Relaxed structures from a DFT study of a neutral Al atom on Ga's site in clean GaN(0001)-2×2 with Ga adatoms, strained by −3.0% in its plane

They can include metastable forms and reference structures, such as a clean host or a free molecule. Learned potentials proposed many of the starting structures, and made any amorphous part.

A slab (AlB3F9Ga62H9N60), relaxed in r2SCAN+rVV10 with the first 45 atoms held:
144
Lattice="10.675 0 0 -5.3375 9.2448 0 0 0 27.5" pbc="T T F"
F 0.489 0.077 6
F 2.491 1.078 6
F 7.694 1.926 6
F 5.827 3.159 6
F 7.829 4.16 6
F 2.357 5.007 6
F 0.489 6.241 6
F 2.491 7.241 6
F -2.98 8.089 6
B 1.779 0 6.457
B 7.117 3.082 6.457
B 1.779 6.163 6.457
H 7.117 0 6.987
H -0.89 1.541 6.987
H 4.448 1.541 6.987
H 1.779 3.082 6.987
H -0.89 4.622 6.987
H 4.448 4.622 6.987
H -3.558 6.163 6.987
H -0.89 7.704 6.987
H 4.448 7.704 6.987
N 1.779 0 7.997
N 7.117 0 7.997
N -0.89 1.541 7.997
N 4.448 1.541 7.997
N 1.779 3.082 7.997
N 7.117 3.082 7.997
N -0.89 4.622 7.997
N 4.448 4.622 7.997
N -3.558 6.163 7.997
N 1.779 6.163 7.997
N -0.89 7.704 7.997
N 4.448 7.704 7.997
Ga 3.558 0 8.648
Ga 8.896 0 8.648
Ga 0.89 1.541 8.648
Ga 6.227 1.541 8.648
Ga -1.779 3.082 8.648
Ga 3.558 3.082 8.648
Ga 0.89 4.622 8.648
Ga 6.227 4.622 8.648
Ga -1.779 6.163 8.648
Ga 3.558 6.163 8.648
Ga -4.448 7.704 8.648
Ga 0.89 7.704 8.648
N 3.561 0 10.589
N 8.897 0.003 10.581
N 0.887 1.546 10.581
N 6.226 1.536 10.587
N -1.773 3.079 10.589
N 3.556 3.082 10.581
N 0.889 4.615 10.589
N 6.224 4.627 10.585
N -1.78 6.164 10.579
N 3.563 6.162 10.587
N 0.886 7.709 10.585
N 6.227 7.701 10.589
Ga 1.776 0.005 11.27
Ga -0.884 1.542 11.285
Ga 4.449 1.54 11.274
Ga 1.776 3.077 11.285
Ga 7.116 3.083 11.263
Ga -0.889 4.622 11.274
Ga 4.45 4.623 11.278
Ga 1.778 6.164 11.263
Ga 7.115 6.162 11.278
Ga -0.888 7.705 11.278
Ga 4.448 7.703 11.274
Ga 1.778 9.243 11.278
N 1.755 0.041 13.22
N -0.842 1.54 13.228
N 4.449 1.542 13.207
N 1.756 3.04 13.228
N 7.119 3.086 13.206
N -0.891 4.625 13.207
N 4.449 4.617 13.214
N 1.774 6.163 13.206
N 7.113 6.164 13.214
N -0.888 7.708 13.214
N 4.446 7.703 13.207
N 1.783 9.241 13.214
Ga 3.548 0.004 13.886
Ga 8.903 0.006 13.891
Al 0.89 1.54 13.897
Ga 6.23 1.542 13.889
Ga -1.773 3.076 13.886
Ga 3.55 3.078 13.891
Ga 0.891 4.615 13.886
Ga 6.228 4.621 13.917
Ga -1.78 6.165 13.894
Ga 3.556 6.162 13.889
Ga -4.446 7.715 13.886
Ga 0.89 7.703 13.917
N 8.895 0.001 15.821
N 0.89 1.541 15.807
N 6.23 1.541 15.819
N 3.558 3.083 15.821
N 8.894 3.081 15.818
N 0.891 4.623 15.818
N -1.781 6.166 15.822
N 3.557 6.161 15.819
N -4.447 7.704 15.818
N -1.78 9.244 15.818
N 6.227 4.622 15.876
N 0.89 7.704 15.876
Ga 7.131 0.024 16.526
Ga 4.449 1.541 16.512
Ga 9.77 1.541 16.508
Ga 1.786 3.095 16.509
Ga 7.131 3.058 16.526
Ga -0.89 4.623 16.513
Ga 4.42 4.622 16.526
Ga 1.792 6.139 16.527
Ga -3.546 6.188 16.526
Ga -0.917 7.705 16.526
Ga 4.448 7.703 16.512
Ga -3.551 9.231 16.509
N 4.449 1.54 18.389
N -0.89 4.623 18.389
N 4.448 7.703 18.389
N 7.136 0.035 18.489
N 9.75 1.541 18.472
N 7.136 3.046 18.49
N 1.796 3.113 18.473
N 4.408 4.624 18.489
N 1.8 6.128 18.489
N -3.538 6.198 18.489
N -0.93 7.703 18.489
N -3.54 9.214 18.473
Ga 0.89 1.541 18.867
Ga 6.227 4.622 18.866
Ga 0.89 7.704 18.866
Ga 3.565 0.019 19.277
Ga 6.203 1.541 19.286
Ga -1.766 3.097 19.276
Ga 3.565 3.063 19.273
Ga 0.87 4.619 19.278
Ga -1.767 6.143 19.284
Ga 3.57 6.184 19.286
Ga 6.207 7.708 19.277
Ga 3.572 9.23 19.274
Ga 4.436 1.543 20.97
Ga -0.886 4.614 20.97
Ga 4.452 7.714 20.97
